Relaxed point defects in Si18C20N4Al5P (Pm)

Each is one defect in a periodic cell, named by the atoms that it adds and removes. Nearby atoms may have rearranged, and its site needn't be the most stable one. Unless it was free, the lattice is the bulk crystal's, which may come from another functional.

Al in place of one N atom (Al21C80N15P4Si72, charge +1, atomic moments summing to 0.3 μB), loosely relaxed in r2SCAN:
192
Lattice="10.6704 -6.1731 -0.0008 10.6704 6.1731 -0.0008 -0.0091 0 15.1187" pbc="T T T"
C 18.641 -1.552 1.847
C 21.241 0 1.769
C 18.642 1.551 1.848
C 13.309 -4.627 1.889
C 10.652 -3.08 1.854
C 15.986 -3.087 1.86
C 7.99 -1.542 1.873
C 13.331 -1.536 1.86
C 5.321 0 1.874
C 10.664 -0.001 1.878
C 15.997 0 1.867
C 7.99 1.541 1.873
C 13.331 1.535 1.859
C 10.652 3.079 1.853
C 15.986 3.087 1.86
C 13.309 4.627 1.889
Si 9.747 -4.623 2.426
Si 9.746 4.621 2.425
Si 7.09 -3.085 2.464
Si 12.427 -3.068 2.453
Si 4.426 -1.545 2.458
Si 9.769 -1.543 2.477
Si 15.106 -1.542 2.469
Si 1.639 -0.001 2.505
Si 7.103 -0.001 2.482
Si 12.448 -0.001 2.477
Si 17.779 -0.001 2.462
Si 4.426 1.545 2.457
Si 9.769 1.542 2.477
Si 15.106 1.542 2.469
Si 7.09 3.084 2.464
Si 12.427 3.067 2.452
N 9.776 -4.628 4.205
N 7.1 -3.095 4.24
N 12.427 -3.005 4.225
N 4.463 -1.572 4.237
N 17.808 -0.001 4.241
N 4.466 1.572 4.236
N 12.427 3.001 4.223
N 7.1 3.093 4.24
N 9.772 4.624 4.204
N 9.774 -1.549 4.255
N 15.119 -1.539 4.251
N 7.11 -0.001 4.261
N 12.466 -0.001 4.256
N 9.774 1.546 4.255
N 15.118 1.537 4.251
Al 0.15 -0.005 4.647
Al 8.016 -4.624 4.938
Al 13.381 -4.47 4.872
Al 10.659 -3.105 4.937
Al 10.68 -0.001 4.947
Al 16.034 0 4.945
Al 10.659 3.103 4.937
Al 13.375 4.47 4.87
Al 8.015 4.622 4.937
Al 16.01 -3.068 4.957
Al 7.993 -1.557 4.951
Al 13.346 -1.524 4.964
Al 5.309 -0.001 4.95
Al 13.346 1.523 4.964
Al 7.994 1.556 4.951
Al 16.008 3.067 4.957
Al 1.981 0 6.236
C 0.174 0.001 6.837
C 8.012 -4.515 6.905
C 10.573 -3.066 6.947
C 8.002 -1.662 6.916
C 13.338 -1.668 6.928
C 5.507 0 6.879
C 10.792 0 6.877
C 16.129 0 6.874
C 8.003 1.661 6.916
C 13.337 1.668 6.928
C 10.573 3.066 6.947
C 8.012 4.515 6.905
C 13.344 -4.497 6.989
C 15.924 -3.088 6.958
C 15.924 3.088 6.958
C 13.344 4.498 6.988
P 8.854 -3.082 7.51
Si 6.253 -1.556 7.537
Si 11.567 -1.529 7.535
Si 16.909 -1.537 7.528
Al 8.925 0 7.535
Al 14.271 0.001 7.545
Al 19.599 0.001 7.504
Si 11.566 1.529 7.535
Si 16.908 1.538 7.527
Si 6.253 1.556 7.537
P 8.854 3.081 7.51
Si 11.507 -4.526 7.616
P 14.222 -3.065 7.553
P 14.222 3.066 7.552
Si 11.507 4.527 7.616
Al 3.806 0 7.721
C 8.883 -3.084 9.366
C 14.23 -3.077 9.399
C 6.22 -1.542 9.441
C 11.556 -1.54 9.435
C 16.896 -1.541 9.429
C 6.221 1.542 9.441
C 11.557 1.54 9.435
C 16.896 1.541 9.428
C 8.883 3.085 9.366
C 14.23 3.078 9.399
C 11.552 -4.624 9.468
C 8.887 0 9.514
C 14.227 0 9.521
C 19.575 0 9.49
C 11.552 4.625 9.467
C 3.567 0 9.602
Si 7.098 -3.088 10.047
Si 17.793 0.001 10.047
Si 7.098 3.089 10.046
Si 9.763 -4.639 10.064
Si 12.44 -3.068 10.066
Si 4.457 -1.547 10.099
Si 9.775 -1.525 10.053
Si 15.12 -1.519 10.065
Si 1.781 0.001 10.089
Si 7.122 0 10.071
Si 12.457 0 10.067
Si 4.457 1.548 10.099
Si 9.775 1.526 10.053
Si 15.121 1.52 10.065
Si 12.44 3.069 10.065
Si 9.762 4.64 10.063
C 7.112 -3.085 11.95
C 17.759 0.001 11.948
C 7.112 3.086 11.95
C 9.766 -4.615 11.959
C 12.449 -3.083 11.959
C 4.44 -1.561 11.987
C 9.772 -1.555 11.959
C 15.108 -1.555 11.965
C 1.753 0.001 11.98
C 7.092 0.001 11.975
C 12.428 0.001 11.969
C 4.44 1.562 11.988
C 9.772 1.557 11.958
C 15.108 1.556 11.965
C 12.449 3.084 11.959
C 9.766 4.616 11.958
Si 19.535 0 12.543
Si 11.544 -4.622 12.571
Si 8.881 -3.083 12.575
Si 14.219 -3.082 12.59
Si 6.218 -1.546 12.581
Si 11.547 -1.541 12.572
Si 16.883 -1.544 12.562
Si 3.542 0.001 12.575
Si 8.88 0.001 12.56
Si 14.215 0 12.559
Si 6.218 1.547 12.582
Si 11.547 1.542 12.572
Si 16.883 1.545 12.563
Si 8.881 3.084 12.575
Si 14.218 3.083 12.59
Si 11.544 4.623 12.571
C 19.521 0 14.43
C 11.536 -4.625 14.464
C 8.87 -3.084 14.47
C 14.202 -3.087 14.482
C 6.208 -1.545 14.479
C 11.543 -1.542 14.47
C 16.871 -1.545 14.46
C 3.535 0 14.481
C 8.878 0 14.47
C 14.212 0 14.462
C 6.208 1.545 14.479
C 11.543 1.543 14.47
C 16.871 1.546 14.46
C 8.87 3.084 14.47
C 14.203 3.088 14.482
C 11.536 4.626 14.464
Si 21.294 0 15.034
Si 13.308 -4.636 15.094
Si 10.648 -3.083 15.072
Si 15.983 -3.085 15.077
Si 7.986 -1.541 15.084
Si 13.321 -1.538 15.077
Si 18.646 -1.543 15.061
Si 5.316 0 15.083
Si 10.655 0 15.082
Si 15.987 0 15.072
Si 7.986 1.541 15.083
Si 13.321 1.539 15.076
Si 18.646 1.543 15.062
Si 10.649 3.083 15.072
Si 15.983 3.085 15.078
Si 13.308 4.636 15.094

Al in place of one N atom (Al21C80N15P4Si72, charge -1, atomic moments summing to 0.4 μB), loosely relaxed in r2SCAN:
192
Lattice="10.6704 -6.1731 -0.0008 10.6704 6.1731 -0.0008 -0.0091 0 15.1187" pbc="T T T"
C 13.351 -4.588 1.799
C 21.279 -0.001 1.79
C 13.35 4.587 1.799
C 10.664 -3.092 1.882
C 15.998 -3.081 1.857
C 7.998 -1.542 1.878
C 13.342 -1.537 1.856
C 18.659 -1.546 1.857
C 5.323 0 1.89
C 10.669 -0.001 1.884
C 16.006 0 1.869
C 7.997 1.541 1.879
C 13.342 1.535 1.856
C 18.66 1.545 1.858
C 10.664 3.09 1.882
C 15.998 3.08 1.858
Si 1.757 -0.001 2.314
Si 9.766 -4.643 2.469
Si 7.097 -3.088 2.467
Si 12.454 -3.079 2.474
Si 4.425 -1.559 2.48
Si 9.778 -1.548 2.493
Si 15.114 -1.542 2.471
Si 7.104 -0.001 2.496
Si 12.458 -0.001 2.477
Si 17.785 -0.001 2.469
Si 9.778 1.546 2.493
Si 15.114 1.54 2.471
Si 4.426 1.558 2.48
Si 7.097 3.086 2.467
Si 12.453 3.077 2.473
Si 9.765 4.64 2.468
N 9.675 -4.598 4.242
N 7.087 -3.08 4.24
N 12.443 -2.933 4.234
N 4.497 -1.618 4.249
N 4.501 1.617 4.249
N 12.442 2.929 4.233
N 7.087 3.078 4.24
N 9.672 4.592 4.241
N 9.772 -1.55 4.265
N 15.124 -1.528 4.254
N 7.11 -0.001 4.267
N 12.462 -0.001 4.251
N 17.789 -0.001 4.252
N 9.772 1.547 4.265
N 15.124 1.526 4.254
Al 1.808 0 4.53
Al 10.681 -3.123 4.946
Al 5.278 -0.001 4.95
Al 10.68 3.12 4.946
Al 7.94 -4.59 4.962
Al 16.019 -3.057 4.973
Al 7.992 -1.552 4.96
Al 13.349 -1.488 4.977
Al 10.68 -0.001 4.952
Al 16.023 -0.001 4.962
Al 13.349 1.486 4.977
Al 7.992 1.55 4.96
Al 16.018 3.057 4.973
Al 7.939 4.588 4.961
Al 13.464 -4.282 5.124
Al 20.967 -0.005 5.096
Al 13.459 4.278 5.123
C 7.995 -4.516 6.926
C 10.584 -3.086 6.95
C 7.988 -1.662 6.923
C 13.344 -1.641 6.942
C 5.437 0 6.879
C 10.785 0 6.881
C 16.13 0 6.891
C 13.344 1.641 6.942
C 7.988 1.663 6.923
C 7.995 4.517 6.926
C 15.918 -3.07 6.978
C 0.092 0 6.979
C 10.584 3.086 6.95
C 15.919 3.07 6.978
C 13.357 -4.442 7.056
C 13.356 4.444 7.055
P 8.863 -3.084 7.511
Si 6.217 -1.541 7.533
Si 11.564 -1.54 7.532
Si 16.902 -1.54 7.548
Al 3.568 0.001 7.526
Al 8.918 0.001 7.534
Si 6.216 1.541 7.533
Si 11.563 1.54 7.532
Si 16.901 1.54 7.548
P 8.863 3.084 7.511
Si 11.567 -4.611 7.555
P 14.212 -3.045 7.59
Al 14.27 0.001 7.56
Al 19.567 0.001 7.592
P 14.212 3.047 7.588
Si 11.567 4.612 7.555
C 8.886 -3.085 9.373
C 14.242 -3.051 9.427
C 6.221 -1.541 9.44
C 11.559 -1.54 9.439
C 16.897 -1.537 9.448
C 6.221 1.542 9.44
C 11.559 1.541 9.439
C 16.897 1.538 9.448
C 8.886 3.086 9.373
C 14.241 3.053 9.427
C 11.56 -4.623 9.458
C 3.556 0.001 9.527
C 8.888 0.001 9.52
C 14.233 0.001 9.536
C 11.559 4.624 9.458
C 19.554 0.001 9.551
Si 7.099 -3.084 10.049
Si 7.1 3.086 10.048
Si 9.782 -4.64 10.061
Si 12.441 -3.078 10.059
Si 4.443 -1.53 10.06
Si 9.78 -1.526 10.054
Si 15.126 -1.515 10.083
Si 1.787 0.001 10.068
Si 7.118 0 10.065
Si 12.459 0.001 10.069
Si 17.788 0.001 10.079
Si 4.443 1.531 10.061
Si 9.781 1.528 10.054
Si 15.126 1.516 10.084
Si 12.441 3.08 10.058
Si 9.782 4.642 10.061
C 9.774 -4.612 11.965
C 7.118 -3.085 11.958
C 12.455 -3.08 11.959
C 4.445 -1.557 11.965
C 9.777 -1.555 11.966
C 15.122 -1.545 11.973
C 1.762 0.001 11.974
C 7.097 0.001 11.976
C 12.434 0.001 11.979
C 17.763 0.001 11.973
C 15.122 1.547 11.974
C 4.445 1.559 11.966
C 9.777 1.556 11.966
C 7.119 3.086 11.958
C 12.455 3.082 11.958
C 9.774 4.614 11.964
Si 19.546 0 12.547
Si 11.553 -4.624 12.567
Si 8.889 -3.085 12.583
Si 14.231 -3.077 12.568
Si 6.217 -1.544 12.577
Si 11.555 -1.545 12.577
Si 16.891 -1.543 12.576
Si 3.551 0 12.557
Si 8.884 0.001 12.564
Si 14.224 0 12.567
Si 6.217 1.546 12.577
Si 11.554 1.546 12.577
Si 16.891 1.544 12.576
Si 8.889 3.086 12.583
Si 14.231 3.078 12.569
Si 11.553 4.625 12.567
C 14.223 -3.073 14.448
C 19.537 0 14.438
C 14.223 3.073 14.448
C 11.548 -4.625 14.46
C 8.881 -3.084 14.482
C 6.214 -1.544 14.481
C 11.55 -1.545 14.48
C 16.886 -1.544 14.47
C 3.549 0 14.458
C 8.885 0 14.475
C 14.221 0 14.466
C 6.214 1.545 14.481
C 11.55 1.545 14.48
C 16.886 1.545 14.47
C 8.881 3.085 14.482
C 11.548 4.625 14.46
Si 21.31 0 15.047
Si 13.336 -4.614 15.055
Si 10.662 -3.091 15.091
Si 15.991 -3.081 15.078
Si 7.992 -1.542 15.091
Si 13.335 -1.541 15.076
Si 18.66 -1.539 15.074
Si 5.316 0 15.092
Si 10.663 0 15.093
Si 15.997 0 15.078
Si 7.992 1.542 15.091
Si 13.335 1.541 15.076
Si 18.66 1.539 15.075
Si 10.662 3.092 15.091
Si 15.991 3.082 15.078
Si 13.336 4.614 15.055

Al in place of one C atom (Al21C79N16P4Si72, charge -1), relaxed in r2SCAN:
192
Lattice="10.6704 -6.1731 -0.0008 10.6704 6.1731 -0.0008 -0.0091 0 15.1187" pbc="T T T"
Al 10.665 -3.086 1.8
C 7.925 -1.501 1.885
C 13.416 -1.495 1.884
C 5.338 -0.003 1.88
C 16.008 0.002 1.88
C 10.677 0.087 1.89
C 2.747 1.494 1.885
C 8.001 1.549 1.885
C 13.34 1.545 1.882
C 18.596 1.501 1.884
C 5.339 3.086 1.885
C 10.67 3.086 1.874
C 16 3.086 1.88
C 8.001 4.623 1.885
C 13.34 4.626 1.882
C 10.677 6.085 1.889
Si 7.108 -3.087 2.493
Si 4.446 -1.544 2.485
Si 15.145 -1.522 2.488
Si 1.786 -0.001 2.5
Si 7.088 0.013 2.489
Si 12.457 -0.001 2.499
Si 17.759 -0.014 2.488
Si 4.475 1.521 2.489
Si 15.116 1.543 2.484
Si 9.786 1.577 2.488
Si 7.109 3.086 2.483
Si 12.443 3.086 2.479
Si 9.786 4.595 2.487
Si 9.663 -4.836 2.592
Si 12.683 -3.088 2.578
Si 9.662 -1.338 2.592
N 7.098 -3.088 4.271
N 4.445 -1.545 4.264
N 15.128 -1.537 4.267
N 1.797 0 4.281
N 7.118 0.008 4.268
N 12.467 -0.002 4.28
N 17.788 -0.01 4.267
N 4.458 1.535 4.268
N 15.115 1.543 4.263
N 9.78 1.559 4.267
N 7.096 3.086 4.256
N 12.432 3.086 4.255
N 9.78 4.613 4.267
N 9.733 -4.712 4.371
N 12.52 -3.088 4.355
N 9.733 -1.463 4.371
Al 10.651 -3.087 4.897
Al 15.992 -3.087 4.969
Al 7.973 -1.543 5.011
Al 13.359 -1.543 5.01
Al 5.348 -0.002 4.971
Al 10.686 0.028 5.005
Al 16.018 0 4.971
Al 2.688 1.541 5.011
Al 18.643 1.541 5.01
Al 8 1.558 4.968
Al 13.336 1.557 4.97
Al 10.658 3.086 4.976
Al 15.989 3.086 4.97
Al 8 4.614 4.968
Al 13.336 4.614 4.97
Al 10.686 6.143 5.005
C 10.575 -3.087 6.937
C 0.117 -0.012 6.919
C 5.446 -0.002 6.894
C 10.787 0.011 6.918
C 16.117 0.001 6.893
C 7.99 1.66 6.929
C 13.327 1.661 6.931
C 7.99 4.512 6.929
C 13.327 4.51 6.931
C 7.978 -4.514 6.955
C 13.334 -4.521 6.957
C 15.912 -3.087 6.963
C 7.978 -1.661 6.956
C 13.334 -1.653 6.957
C 10.577 3.086 6.966
C 15.908 3.086 6.965
Si 11.554 -4.627 7.534
P 8.856 -3.087 7.518
P 14.193 -3.087 7.53
Si 6.215 -1.543 7.547
Si 11.555 -1.547 7.534
Si 16.892 -1.544 7.538
Al 8.915 0.001 7.547
Al 14.255 0.004 7.55
Al 19.586 -0.001 7.546
Si 6.221 1.543 7.538
Si 11.558 1.549 7.547
Si 16.885 1.543 7.546
P 8.855 3.086 7.52
P 14.19 3.086 7.521
Si 11.559 4.623 7.547
Al 3.585 -0.004 7.551
C 11.551 -4.632 9.438
C 8.88 -3.087 9.375
C 14.22 -3.087 9.383
C 6.21 -1.539 9.443
C 11.551 -1.541 9.438
C 16.886 -1.543 9.444
C 6.216 1.542 9.445
C 11.552 1.549 9.443
C 16.88 1.538 9.442
C 8.879 3.086 9.38
C 14.215 3.086 9.38
C 11.552 4.623 9.443
C 3.555 -0.003 9.524
C 8.881 0.004 9.525
C 14.225 0.002 9.523
C 19.551 -0.004 9.524
Si 9.772 -4.648 10.047
Si 7.083 -3.086 10.034
Si 12.431 -3.086 10.04
Si 9.772 -1.525 10.047
Si 4.437 -1.529 10.061
Si 15.108 -1.527 10.06
Si 1.784 -0.009 10.052
Si 7.114 0 10.07
Si 12.455 0.009 10.051
Si 17.784 0 10.069
Si 4.438 1.527 10.061
Si 9.773 1.529 10.059
Si 15.107 1.529 10.06
Si 7.094 3.087 10.052
Si 12.431 3.086 10.054
Si 9.773 4.645 10.059
C 7.091 -3.086 11.922
C 12.455 -3.086 11.94
C 1.771 -0.022 11.941
C 12.441 0.022 11.941
C 9.773 -4.619 11.95
C 4.438 -1.559 11.968
C 9.773 -1.553 11.95
C 15.11 -1.555 11.97
C 7.093 0 11.98
C 17.764 0.001 11.979
C 4.44 1.556 11.971
C 9.775 1.558 11.97
C 15.108 1.559 11.967
C 7.115 3.087 11.962
C 12.452 3.087 11.96
C 9.775 4.616 11.97
Si 11.568 -4.656 12.523
Si 8.853 -3.086 12.529
Si 11.568 -1.517 12.523
Si 14.219 -3.086 12.583
Si 6.212 -1.549 12.572
Si 16.886 -1.545 12.58
Si 3.546 -0.005 12.56
Si 8.883 -0.002 12.565
Si 14.216 0.005 12.559
Si 19.554 0.003 12.564
Si 6.216 1.545 12.581
Si 11.555 1.548 12.573
Si 16.883 1.549 12.571
Si 8.887 3.087 12.587
Si 14.222 3.087 12.586
Si 11.555 4.626 12.572
C 11.583 -4.684 14.385
C 8.816 -3.086 14.386
C 11.583 -1.49 14.386
C 14.214 -3.087 14.486
C 6.212 -1.547 14.476
C 16.886 -1.545 14.484
C 3.552 -0.004 14.47
C 8.886 -0.002 14.479
C 14.222 0.004 14.47
C 19.557 0.002 14.478
C 6.216 1.546 14.485
C 11.554 1.548 14.476
C 16.882 1.547 14.475
C 8.882 3.087 14.486
C 14.216 3.086 14.485
C 11.554 4.625 14.476
Si 10.658 -3.087 14.753
Si 7.992 -4.628 15.091
Si 5.325 -3.087 15.093
Si 15.994 -3.087 15.097
Si 2.659 -1.542 15.092
Si 7.992 -1.545 15.091
Si 13.329 -1.539 15.09
Si -0.004 0 15.092
Si 5.326 -0.004 15.089
Si 10.666 0 15.091
Si 15.996 0.003 15.088
Si 2.659 1.538 15.09
Si 7.996 1.541 15.096
Si 13.329 1.541 15.091
Si 10.664 3.086 15.091
Si 7.996 4.632 15.096

Si in place of one N atom (Al20C80N15P4Si73, charge +1), loosely relaxed in r2SCAN:
192
Lattice="10.6704 -6.1731 -0.0008 10.6704 6.1731 -0.0008 -0.0091 0 15.1187" pbc="T T T"
C 18.635 -1.554 1.846
C 21.256 0.001 1.84
C 18.636 1.554 1.847
C 13.302 -4.636 1.917
C 10.658 -3.08 1.875
C 15.979 -3.092 1.862
C 7.993 -1.539 1.869
C 13.334 -1.54 1.867
C 5.318 -0.001 1.894
C 10.668 0 1.876
C 15.997 -0.001 1.872
C 7.993 1.539 1.869
C 13.334 1.539 1.867
C 10.659 3.081 1.875
C 15.981 3.091 1.863
C 13.302 4.637 1.917
Si 9.73 -4.606 2.439
Si 9.729 4.606 2.437
Si 7.083 -3.072 2.456
Si 12.436 -3.067 2.492
Si 4.424 -1.546 2.497
Si 9.769 -1.537 2.48
Si 15.108 -1.544 2.474
Si 1.656 0 2.497
Si 7.105 0 2.485
Si 12.451 -0.001 2.478
Si 17.775 0 2.457
Si 4.424 1.543 2.495
Si 9.769 1.537 2.479
Si 15.108 1.543 2.474
Si 7.082 3.071 2.454
Si 12.437 3.066 2.49
N 9.652 -4.547 4.214
N 7.074 -3.057 4.231
N 17.807 -0.001 4.248
N 7.073 3.054 4.229
N 9.651 4.546 4.212
N 12.438 -2.972 4.256
N 4.492 -1.59 4.266
N 9.773 -1.536 4.254
N 15.125 -1.536 4.258
N 7.123 0 4.259
N 12.465 -0.001 4.253
N 9.773 1.536 4.253
N 15.125 1.533 4.258
N 4.491 1.586 4.265
N 12.438 2.968 4.255
Al 7.906 -4.553 4.947
Al 10.663 -3.081 4.944
Si 1.659 -0.001 4.894
Al 20.758 -0.001 4.942
Al 10.663 3.081 4.944
Al 7.905 4.55 4.946
Al 16.016 -3.068 4.974
Al 8 -1.542 4.956
Al 13.35 -1.493 4.981
Al 5.33 -0.002 4.961
Al 10.684 0 4.951
Al 16.024 -0.001 4.961
Al 8 1.542 4.956
Al 13.35 1.491 4.981
Al 16.018 3.064 4.975
Al 13.489 -4.311 5.097
Al 13.49 4.305 5.098
C 0.348 0.002 6.673
C 8.039 -4.517 6.905
C 10.614 -3.081 6.939
C 8.018 -1.664 6.917
C 13.374 -1.64 6.943
C 5.479 0 6.883
C 10.809 -0.001 6.877
C 16.163 -0.001 6.885
C 13.372 1.638 6.943
C 8.017 1.664 6.917
C 10.613 3.081 6.939
C 8.04 4.516 6.904
C 13.424 -4.436 7.036
C 15.959 -3.066 6.973
C 15.961 3.066 6.975
C 13.425 4.437 7.037
Si 11.649 -4.558 7.522
P 8.895 -3.077 7.509
Si 6.251 -1.543 7.54
Si 11.596 -1.53 7.534
Si 16.933 -1.535 7.546
Al 8.943 0 7.537
Al 19.597 0 7.518
Si 6.25 1.544 7.54
Si 11.594 1.53 7.534
Si 16.932 1.534 7.546
P 8.895 3.077 7.509
Si 11.65 4.559 7.521
P 14.26 -3.03 7.592
Al 3.629 0.001 7.553
Al 14.302 0 7.563
P 14.26 3.029 7.589
C 11.582 -4.637 9.418
C 8.911 -3.086 9.363
C 14.265 -3.056 9.423
C 6.243 -1.542 9.443
C 11.581 -1.54 9.435
C 16.926 -1.536 9.443
C 6.244 1.543 9.442
C 11.581 1.54 9.435
C 16.926 1.537 9.443
C 8.911 3.085 9.363
C 14.266 3.058 9.42
C 11.583 4.637 9.416
C 3.583 0 9.534
C 8.908 0 9.516
C 14.258 0 9.538
C 19.616 0 9.481
Si 9.81 -4.635 10.044
Si 7.123 -3.084 10.047
Si 12.464 -3.077 10.05
Si 7.123 3.085 10.047
Si 12.464 3.078 10.049
Si 9.81 4.635 10.042
Si 4.468 -1.531 10.071
Si 9.8 -1.525 10.05
Si 15.147 -1.516 10.088
Si 1.816 0.001 10.062
Si 7.139 0 10.068
Si 12.482 0 10.07
Si 17.824 0 10.056
Si 4.468 1.531 10.07
Si 9.801 1.525 10.05
Si 15.146 1.518 10.086
C 9.79 4.617 11.949
C 9.789 -4.616 11.95
C 7.13 -3.084 11.954
C 12.462 -3.089 11.955
C 4.454 -1.554 11.977
C 9.789 -1.555 11.958
C 15.128 -1.552 11.983
C 1.771 0 11.971
C 7.109 0 11.975
C 12.446 0.001 11.976
C 17.786 0.001 11.958
C 4.454 1.556 11.976
C 9.79 1.557 11.958
C 15.128 1.553 11.981
C 7.131 3.085 11.954
C 12.463 3.09 11.953
Si 19.564 0 12.545
Si 11.562 -4.628 12.57
Si 8.9 -3.084 12.572
Si 14.233 -3.09 12.585
Si 6.229 -1.543 12.577
Si 11.562 -1.545 12.57
Si 16.902 -1.546 12.569
Si 3.557 0 12.571
Si 8.895 0.001 12.557
Si 14.231 0.001 12.571
Si 6.229 1.544 12.576
Si 11.563 1.547 12.571
Si 16.902 1.547 12.569
Si 8.901 3.085 12.572
Si 14.233 3.09 12.583
Si 11.563 4.628 12.57
C 19.54 0.001 14.447
C 11.544 -4.628 14.477
C 8.881 -3.085 14.472
C 14.208 -3.092 14.488
C 6.215 -1.543 14.481
C 11.552 -1.545 14.475
C 16.881 -1.547 14.467
C 3.544 0 14.488
C 8.889 0.001 14.467
C 14.219 0.001 14.473
C 6.215 1.543 14.48
C 11.552 1.546 14.475
C 16.881 1.548 14.467
C 8.883 3.085 14.472
C 14.208 3.093 14.486
C 11.544 4.631 14.477
Si 10.658 -3.083 15.082
Si 15.987 -3.089 15.08
Si 2.645 -1.536 15.102
Si 7.994 -1.539 15.08
Si 13.329 -1.541 15.084
Si 18.653 -1.545 15.062
Si 5.323 0 15.095
Si 10.663 0 15.081
Si 15.995 0 15.075
Si 21.307 0.001 15.06
Si 2.645 1.535 15.103
Si 7.994 1.54 15.079
Si 13.329 1.542 15.084
Si 18.652 1.546 15.063
Si 10.66 3.084 15.082
Si 15.987 3.089 15.081

Si in place of one N atom (Al20C80N15P4Si73, charge +3), loosely relaxed in r2SCAN:
192
Lattice="10.6704 -6.1731 -0.0008 10.6704 6.1731 -0.0008 -0.0091 0 15.1187" pbc="T T T"
C 21.264 -0.014 1.816
C 10.658 -3.089 1.863
C 15.988 -3.094 1.864
C 13.328 -1.554 1.876
C 18.642 -1.556 1.853
C 7.997 -1.549 1.87
C 5.332 -0.004 1.868
C 10.667 -0.008 1.875
C 15.997 -0.005 1.87
C 2.644 1.519 1.913
C 7.994 1.536 1.87
C 13.329 1.527 1.865
C 18.65 1.543 1.856
C 10.651 3.07 1.853
C 15.994 3.08 1.858
C 13.326 4.601 1.869
Si 9.752 -4.625 2.427
Si 4.446 -1.549 2.436
Si 12.423 3.057 2.437
Si 9.741 4.601 2.426
Si 7.097 -3.087 2.459
Si 12.43 -3.094 2.459
Si 9.772 -1.547 2.471
Si 15.108 -1.548 2.468
Si 1.68 -0.051 2.478
Si 7.116 -0.007 2.473
Si 12.447 -0.01 2.474
Si 17.778 -0.005 2.461
Si 4.442 1.535 2.455
Si 9.769 1.529 2.468
Si 15.107 1.538 2.463
Si 7.094 3.075 2.46
N 9.785 -4.626 4.221
N 7.094 -3.088 4.239
N 4.453 -1.535 4.228
N 17.804 -0.002 4.244
N 9.776 1.532 4.25
N 15.11 1.548 4.246
N 4.492 1.557 4.245
N 7.102 3.084 4.239
N 12.413 3.074 4.225
N 9.757 4.595 4.217
N 12.429 -3.09 4.251
N 9.781 -1.552 4.254
N 15.115 -1.545 4.253
N 7.13 -0.006 4.254
N 12.466 -0.001 4.258
Al 10.673 6.145 4.702
Al 13.354 4.59 4.753
Al 7.994 -4.617 4.938
Al 13.468 -4.466 4.928
Al 10.647 -3.085 4.947
Al 8.001 -1.56 4.949
Al 5.358 -0.002 4.94
Al 10.681 -0.005 4.947
Al 16.023 0.006 4.938
Al 7.999 1.551 4.949
Al 13.339 1.55 4.945
Al 10.639 3.067 4.937
Al 15.996 3.078 4.943
Al 7.989 4.613 4.94
Al 16.024 -3.058 4.956
Al 13.344 -1.532 4.956
Si 2.033 0.037 6.331
C 0.255 0.008 6.789
C 8.016 -4.51 6.903
C 8.002 -1.657 6.914
C 13.331 -1.674 6.922
C 5.509 0.007 6.869
C 10.792 0.005 6.876
C 16.124 0.007 6.867
C 8.002 1.666 6.913
C 13.326 1.694 6.909
C 10.564 3.067 6.943
C 15.918 3.105 6.943
C 8.014 4.521 6.905
C 13.289 4.542 6.93
C 13.313 -4.492 6.997
C 10.567 -3.057 6.951
C 15.921 -3.087 6.957
P 8.847 -3.072 7.519
Si 6.259 -1.551 7.538
Si 11.562 -1.517 7.546
Si 16.903 -1.525 7.533
Al 8.925 0.005 7.54
Al 14.268 0.013 7.539
Al 19.571 0.006 7.518
Si 11.56 1.531 7.541
Si 16.901 1.542 7.525
Si 6.259 1.563 7.542
P 8.846 3.082 7.518
P 14.225 3.069 7.53
Si 11.493 -4.485 7.643
P 14.235 -3.037 7.57
Si 11.491 4.506 7.624
Al 3.855 0.003 7.759
C 8.88 -3.081 9.368
C 14.226 -3.077 9.397
C 6.217 -1.536 9.436
C 11.554 -1.537 9.438
C 16.893 -1.535 9.428
C 6.216 1.545 9.44
C 11.553 1.543 9.433
C 16.893 1.549 9.422
C 8.879 3.088 9.367
C 14.217 3.105 9.37
C 11.545 -4.622 9.47
C 8.884 0.003 9.514
C 14.22 0.007 9.51
C 19.579 0.005 9.487
C 11.546 4.633 9.458
C 3.559 0.006 9.608
Si 9.755 -4.632 10.076
Si 7.095 -3.083 10.05
Si 12.435 -3.06 10.075
Si 4.459 -1.542 10.104
Si 9.771 -1.52 10.059
Si 15.119 -1.509 10.067
Si 1.774 0.004 10.097
Si 7.122 0.004 10.075
Si 12.454 0.004 10.071
Si 17.789 0.006 10.051
Si 9.771 1.527 10.056
Si 15.117 1.526 10.053
Si 4.459 1.554 10.11
Si 7.094 3.093 10.051
Si 12.431 3.071 10.062
Si 9.756 4.64 10.069
C 7.112 -3.085 11.949
C 7.111 3.088 11.95
C 9.766 -4.616 11.965
C 12.447 -3.086 11.963
C 4.44 -1.562 11.985
C 9.772 -1.556 11.96
C 15.105 -1.555 11.965
C 1.751 0 11.98
C 7.091 0.001 11.974
C 12.426 0 11.969
C 17.762 0.002 11.951
C 4.439 1.563 11.99
C 9.771 1.557 11.958
C 15.105 1.558 11.954
C 12.448 3.086 11.952
C 9.766 4.617 11.959
Si 11.543 -4.625 12.578
Si 8.88 -3.082 12.579
Si 14.217 -3.083 12.596
Si 6.22 -1.547 12.581
Si 11.545 -1.542 12.575
Si 16.882 -1.545 12.565
Si 3.543 -0.001 12.573
Si 8.879 0 12.56
Si 14.211 0 12.559
Si 19.539 0 12.553
Si 6.22 1.548 12.582
Si 11.545 1.542 12.57
Si 16.882 1.546 12.561
Si 8.88 3.083 12.574
Si 14.218 3.081 12.585
Si 11.542 4.622 12.572
C 19.53 -0.005 14.447
C 11.538 -4.633 14.476
C 8.873 -3.088 14.474
C 14.202 -3.096 14.493
C 6.211 -1.549 14.477
C 11.543 -1.548 14.473
C 16.872 -1.549 14.464
C 3.54 -0.006 14.479
C 8.88 -0.003 14.468
C 14.211 -0.006 14.466
C 6.211 1.544 14.477
C 11.543 1.539 14.468
C 16.875 1.541 14.462
C 8.87 3.082 14.469
C 14.207 3.078 14.477
C 11.537 4.621 14.467
Si 21.304 -0.008 15.047
Si 10.651 -3.087 15.074
Si 15.986 -3.09 15.077
Si 7.989 -1.544 15.079
Si 13.319 -1.547 15.082
Si 18.647 -1.549 15.063
Si 5.324 -0.002 15.074
Si 10.655 -0.004 15.078
Si 15.987 -0.004 15.071
Si 2.641 1.526 15.093
Si 7.989 1.537 15.078
Si 13.32 1.533 15.073
Si 18.65 1.54 15.064
Si 10.647 3.076 15.066
Si 15.988 3.08 15.071
Si 13.315 4.623 15.071
